Relaxed structures: P63/mcm Hf5Ge3(0001) on P-3m1 La2O3(0001)

1 cell of Hf5Ge3(0001) on 4 of La2O3(0001), with [2-1-10] along [11-20]; the film is strained by −1.0% and −1.0% in the plane and +0.5% along its normal. The learned potential PET-MAD placed the film on the substrate, for up to three pairs of terminations. DFT then relaxed up to 6 Å on each side of the interface, with the rest of the substrate held and the rest of the film rigid, and the same atoms of each slab alone.

The interface (15 Ge, 25 Hf, 24 La and 36 O atoms), relaxed in r2SCAN+rVV10:
100
Lattice="7.8482 0 0 -3.9241 6.7967 0 0 0 44.8" pbc="T T F"
O -0.001 2.262 6.671
O 3.923 2.262 6.671
O -1.963 5.66 6.671
O 1.961 5.66 6.671
La 1.959 1.127 7.299
La 5.883 1.127 7.299
La -0.003 4.525 7.299
La 3.921 4.525 7.299
O 0.003 0.007 8.834
O 3.927 0.007 8.834
O -1.959 3.405 8.834
O 1.965 3.405 8.834
La -0.003 2.263 10.328
La 3.921 2.263 10.328
La -1.965 5.662 10.328
La 1.959 5.662 10.328
O 1.964 1.134 11.002
O 5.888 1.134 11.002
O 0.002 4.532 11.002
O 3.926 4.532 11.002
O 0 2.266 12.767
O 3.924 2.266 12.767
O -1.962 5.664 12.767
O 1.962 5.664 12.767
La 1.962 1.133 13.426
La 5.886 1.133 13.426
La 0 4.531 13.426
La 3.924 4.531 13.426
O 0 0 14.916
O 3.924 0 14.916
O -1.962 3.398 14.916
O 1.962 3.398 14.916
La 0 2.266 16.407
La 3.924 2.266 16.407
La -1.962 5.664 16.407
La 1.962 5.664 16.407
O 1.962 1.133 17.065
O 5.886 1.133 17.065
O 0 4.531 17.065
O 3.924 4.531 17.065
O -1.962 5.664 18.755
O -0.017 2.24 18.928
O 3.954 2.262 18.927
O 1.95 5.691 18.928
La 1.986 1.088 19.494
La -0.05 4.534 19.493
La 3.951 4.573 19.494
La 5.886 1.133 19.691
O 0.409 0.091 20.998
O 5.604 3.704 20.997
O -0.122 6.397 20.996
O 1.967 3.395 21.554
O 5.887 1.132 22.332
La -1.96 5.661 22.469
La 0.231 1.894 22.753
La 4.126 2.65 22.753
La 1.528 5.647 22.754
O 2.76 0.926 23.487
O -0.564 3.946 23.486
O 3.705 5.314 23.487
Hf 2.853 0.537 25.482
Hf -0.95 4.057 25.481
Hf 3.997 5.591 25.483
Ge 0.39 1.495 25.753
Ge 4.401 2.979 25.755
Ge 1.111 5.712 25.756
Hf 1.967 3.395 26.841
Hf 5.892 1.131 26.863
Ge 3.502 1.528 28.349
Ge -0.418 3.002 28.348
Ge 2.82 5.657 28.346
Hf 0.989 0.558 28.42
Hf 4.916 3.968 28.421
Hf -0.002 5.662 28.419
Hf 5.893 1.129 29.725
Hf 1.967 3.397 29.717
Hf 2.95 0.574 31.143
Ge 0.436 1.512 31.144
Ge 4.365 3.009 31.146
Hf -0.968 3.954 31.145
Ge 1.103 5.665 31.142
Hf 3.922 5.658 31.144
Hf 5.893 1.13 32.528
Hf 1.968 3.397 32.526
Hf 0.975 0.581 33.934
Ge 3.502 1.52 33.908
Ge -0.421 3.004 33.907
Hf 4.897 3.937 33.938
Hf 0.028 5.661 33.937
Ge 2.825 5.659 33.908
Hf 5.893 1.129 35.341
Hf 1.966 3.396 35.341
Hf 2.933 0.539 36.518
Hf -0.991 3.991 36.521
Hf 3.958 5.665 36.517
Ge 0.416 1.553 36.841
Ge 4.333 2.974 36.841
Ge 1.152 5.666 36.845
Hf 5.893 1.143 38.107
Hf 1.957 3.4 38.108

The strained slab of P63/mcm Hf5Ge3(0001) alone (15 Ge and 25 Hf atoms), relaxed in r2SCAN+rVV10:
40
Lattice="7.8482 0 0 -3.9241 6.7967 0 0 0 25.6" pbc="T T F"
Ge 0.449 1.495 6.472
Ge 4.374 3.028 6.469
Ge 1.085 5.659 6.468
Hf 2.948 0.556 6.72
Hf -0.975 3.963 6.723
Hf 3.935 5.659 6.723
Hf 5.893 1.127 7.725
Hf 1.968 3.394 7.726
Hf 0.985 0.566 9.335
Ge 3.512 1.535 9.294
Ge -0.413 2.985 9.296
Hf 4.909 3.955 9.337
Hf 0.012 5.658 9.334
Ge 2.806 5.658 9.296
Hf 5.892 1.128 10.666
Hf 1.97 3.393 10.667
Hf 2.95 0.571 12.077
Ge 0.436 1.509 12.077
Ge 4.366 3.005 12.08
Hf -0.967 3.951 12.079
Ge 1.103 5.662 12.076
Hf 3.922 5.654 12.078
Hf 5.893 1.126 13.461
Hf 1.968 3.393 13.46
Ge 3.502 1.517 14.842
Ge -0.421 3.001 14.84
Ge 2.825 5.656 14.841
Hf 0.975 0.578 14.868
Hf 4.897 3.933 14.872
Hf 0.028 5.658 14.871
Hf 5.893 1.126 16.275
Hf 1.966 3.392 16.275
Hf 2.933 0.535 17.452
Hf -0.99 3.988 17.455
Hf 3.958 5.662 17.451
Ge 0.416 1.55 17.775
Ge 4.333 2.97 17.775
Ge 1.152 5.663 17.778
Hf 5.893 1.14 19.04
Hf 1.957 3.397 19.041

The interface (15 Ge, 25 Hf, 24 La and 36 O atoms), relaxed in r2SCAN+rVV10:
100
Lattice="7.8482 0 0 -3.9241 6.7967 0 0 0 44.8" pbc="T T F"
O -0.001 2.262 6.859
O 3.923 2.262 6.859
O -1.963 5.66 6.859
O 1.961 5.66 6.859
La 1.959 1.127 7.487
La 5.883 1.127 7.487
La -0.003 4.525 7.487
La 3.921 4.525 7.487
O 0.003 0.007 9.022
O 3.927 0.007 9.022
O -1.959 3.405 9.022
O 1.965 3.405 9.022
La -0.003 2.263 10.516
La 3.921 2.263 10.516
La -1.965 5.662 10.516
La 1.959 5.662 10.516
O 1.964 1.134 11.189
O 5.888 1.134 11.189
O 0.002 4.532 11.189
O 3.926 4.532 11.189
O 0 2.266 12.955
O 3.924 2.266 12.955
O -1.962 5.664 12.955
O 1.962 5.664 12.955
La 1.962 1.133 13.613
La 5.886 1.133 13.613
La 0 4.531 13.613
La 3.924 4.531 13.613
O 0 0 15.104
O 3.924 0 15.104
O -1.962 3.398 15.104
O 1.962 3.398 15.104
La 0 2.266 16.595
La 3.924 2.266 16.595
La -1.962 5.664 16.595
La 1.962 5.664 16.595
O 1.962 1.133 17.253
O 5.886 1.133 17.253
O 0 4.531 17.253
O 3.924 4.531 17.253
O 3.939 2.264 19.049
O -1.981 5.67 18.952
O -0.001 2.239 19.085
O 1.979 5.665 19.198
La -0.063 4.531 19.635
La 1.987 1.114 19.748
La 3.987 4.524 19.685
La 5.868 1.203 19.829
O -1.928 3.636 21.035
O -0.195 6.524 21.153
O -3.759 6.76 21.223
O 2.117 2.906 21.7
La -1.86 5.517 22.514
La 1.908 5.743 22.535
O 5.661 1.265 22.587
La 0.041 2.022 22.861
La 3.829 2.385 23.405
O 0.146 4.433 23.39
O 3.848 4.808 23.52
O 1.418 0.47 23.954
Hf 4.208 6.021 25.187
Hf 0.208 4.334 25.387
Ge -0.528 1.864 26.329
Hf 5.139 0.183 26.813
Ge 2.583 4.516 26.847
Ge -1.326 5.967 26.864
Hf 2.272 1.857 26.99
Hf 5.128 3.471 26.984
Hf -3.732 6.485 28.133
Hf 0.19 4.052 28.222
Ge 1.741 6.004 29.537
Hf 3.15 0.176 29.645
Ge 1.054 1.86 29.614
Hf 6.056 1.879 29.636
Ge -2.206 4.557 29.578
Hf 3.134 3.582 29.651
Hf 0.187 4.148 30.983
Hf 4.112 6.414 30.985
Hf 5.1 0.175 32.368
Ge -0.678 1.887 32.365
Hf 2.141 1.879 32.367
Hf 5.094 3.592 32.366
Ge 2.579 4.531 32.366
Ge -1.34 6.027 32.368
Hf 0.189 4.146 33.772
Hf 4.111 6.413 33.772
Hf 3.13 0.178 35.115
Hf 6.068 1.881 35.117
Hf 3.131 3.578 35.109
Ge 1.024 1.88 35.166
Ge -2.192 4.554 35.168
Ge 1.734 6.001 35.169
Hf 0.189 4.146 36.686
Hf 4.111 6.414 36.686
Hf 5.063 0.242 37.772
Hf 2.232 1.881 37.761
Hf 5.065 3.522 37.773
Ge -0.657 1.881 37.884
Ge 2.581 4.541 37.877
Ge -1.346 6.016 37.882

The strained slab of P63/mcm Hf5Ge3(0001) alone (15 Ge and 25 Hf atoms), relaxed in r2SCAN+rVV10:
40
Lattice="7.8482 0 0 -3.9241 6.7967 0 0 0 25.6" pbc="T T F"
Hf 0.218 4.154 6.58
Hf -3.703 6.412 6.58
Ge -0.594 1.887 7.795
Ge 2.59 4.578 7.8
Ge -1.334 5.992 7.802
Hf 5.103 0.227 8.166
Hf 2.228 1.887 8.167
Hf 5.1 3.542 8.16
Hf 0.219 4.152 9.331
Hf -3.703 6.419 9.332
Hf 3.162 0.186 10.785
Ge 1.07 1.887 10.765
Hf 6.109 1.887 10.782
Hf 3.161 3.589 10.782
Ge -2.167 4.548 10.763
Ge 1.758 6.022 10.765
Hf 0.22 4.153 12.14
Hf -3.703 6.419 12.142
Hf 5.133 0.18 13.524
Ge -0.645 1.891 13.521
Hf 2.174 1.884 13.523
Hf 5.127 3.597 13.522
Ge 2.612 4.535 13.523
Ge -1.306 6.031 13.525
Hf 0.223 4.15 14.929
Hf -3.704 6.418 14.928
Hf 3.163 0.183 16.271
Ge 1.057 1.885 16.323
Hf 6.101 1.885 16.274
Hf 3.165 3.583 16.266
Ge -2.159 4.559 16.325
Ge 1.768 6.006 16.325
Hf 0.222 4.15 17.843
Hf -3.704 6.418 17.843
Hf 5.096 0.247 18.928
Hf 2.265 1.885 18.918
Hf 5.098 3.526 18.93
Ge -0.624 1.886 19.04
Ge 2.615 4.545 19.034
Ge -1.313 6.021 19.039

The interface (15 Ge, 25 Hf, 24 La and 36 O atoms), relaxed in r2SCAN+rVV10:
100
Lattice="7.8482 0 0 -3.9241 6.7967 0 0 0 44.8" pbc="T T F"
O -0.001 2.262 6.58
O 3.923 2.262 6.58
O -1.963 5.66 6.58
O 1.961 5.66 6.58
La 1.959 1.127 7.208
La 5.883 1.127 7.208
La -0.003 4.525 7.208
La 3.921 4.525 7.208
O 0.003 0.007 8.743
O 3.927 0.007 8.743
O -1.959 3.405 8.743
O 1.965 3.405 8.743
La -0.003 2.263 10.237
La 3.921 2.263 10.237
La -1.965 5.662 10.237
La 1.959 5.662 10.237
O 1.964 1.134 10.91
O 5.888 1.134 10.91
O 0.002 4.532 10.91
O 3.926 4.532 10.91
O 0 2.266 12.676
O 3.924 2.266 12.676
O -1.962 5.664 12.676
O 1.962 5.664 12.676
La 1.962 1.133 13.334
La 5.886 1.133 13.334
La 0 4.531 13.334
La 3.924 4.531 13.334
O 0 0 14.825
O 3.924 0 14.825
O -1.962 3.398 14.825
O 1.962 3.398 14.825
La 0 2.266 16.315
La 3.924 2.266 16.315
La -1.962 5.664 16.315
La 1.962 5.664 16.315
O 1.962 1.133 16.974
O 5.886 1.133 16.974
O 0 4.531 16.974
O 3.924 4.531 16.974
O 0.013 2.275 18.652
O 3.927 2.312 18.683
O -1.986 5.654 18.938
O 1.983 5.627 19.017
La 5.896 1.21 19.446
La 3.96 4.43 19.449
La 1.98 1.217 19.474
La -0.04 4.407 19.461
O 1.679 3.215 20.917
O 3.989 0.544 21.022
O -1.722 3.109 20.956
O 0.012 0.425 21.119
La 2.03 5.636 21.921
O 3.941 4.422 22.072
La -2.192 5.869 22.283
La 0.06 2.489 22.585
O -0.054 4.907 22.576
La 4.195 2.246 22.765
O 2.304 1.105 23.595
O 5.655 0.135 23.72
Hf -0.131 6.066 24.427
Ge -2.675 5.553 25.489
Hf 6.583 0.012 25.63
Hf 1.696 1.457 25.622
Ge 1.297 4.154 25.719
Ge 4.466 1.646 25.997
Hf -1.19 3.196 26.025
Hf 3.66 3.959 27.002
Hf -0.336 6.066 27.149
Ge 2.777 1.634 28.449
Ge 2.089 5.764 28.476
Hf -3.255 6.759 28.523
Hf 5.575 1.618 28.635
Hf 0.68 3.319 28.578
Ge -1.864 4.273 28.593
Hf 3.584 3.897 29.896
Hf -0.321 6.177 29.904
Hf 1.639 1.648 31.309
Ge 4.455 1.642 31.307
Hf -1.324 3.351 31.307
Ge 1.191 4.296 31.306
Ge -2.724 5.793 31.309
Hf 2.608 6.734 31.308
Hf 3.589 3.911 32.689
Hf -0.334 6.177 32.691
Hf 5.532 1.635 34.091
Ge 2.745 1.668 34.087
Hf 0.647 3.362 34.091
Ge -1.893 4.299 34.087
Ge 2.07 5.764 34.088
Hf -3.259 6.726 34.094
Hf -0.334 6.175 35.451
Hf 3.585 3.91 35.658
Hf 6.567 0.004 36.663
Hf 1.561 1.65 36.663
Hf -1.286 3.296 36.667
Ge 4.402 1.635 36.929
Ge 1.214 4.353 36.945
Ge -2.698 5.755 36.929
Hf -0.346 6.182 38.227

The strained slab of P63/mcm Hf5Ge3(0001) alone (15 Ge and 25 Hf atoms), relaxed in r2SCAN+rVV10:
40
Lattice="7.8482 0 0 -3.9241 6.7967 0 0 0 26.88" pbc="T T F"
Hf -0.262 6.235 6.58
Ge 4.495 1.705 7.736
Ge 1.29 4.383 7.733
Ge -2.64 5.816 7.742
Hf 6.637 0.055 8.099
Hf 1.638 1.701 8.104
Hf -1.215 3.36 8.099
Hf 3.661 3.963 9.079
Hf -0.258 6.235 9.283
Ge 2.817 1.726 10.67
Hf 5.613 1.694 10.679
Hf 0.722 3.415 10.678
Ge -1.82 4.354 10.664
Ge 2.147 5.82 10.666
Hf -3.189 6.79 10.685
Hf 3.667 3.967 12.037
Hf -0.26 6.231 12.037
Hf 1.714 1.702 13.443
Ge 4.53 1.697 13.441
Hf -1.248 3.405 13.441
Ge 1.267 4.351 13.44
Ge -2.649 5.848 13.444
Hf 2.683 6.789 13.442
Hf 3.664 3.966 14.824
Hf -0.258 6.231 14.825
Ge 2.821 1.723 16.221
Hf 5.608 1.689 16.225
Hf 0.723 3.417 16.226
Ge -1.817 4.353 16.222
Ge 2.145 5.818 16.223
Hf -3.183 6.78 16.229
Hf -0.259 6.23 17.585
Hf 3.66 3.964 17.792
Hf 6.642 0.058 18.798
Hf 1.637 1.705 18.797
Hf -1.21 3.35 18.801
Ge 4.477 1.69 19.064
Ge 1.289 4.408 19.079
Ge -2.622 5.809 19.063
Hf -0.27 6.236 20.361
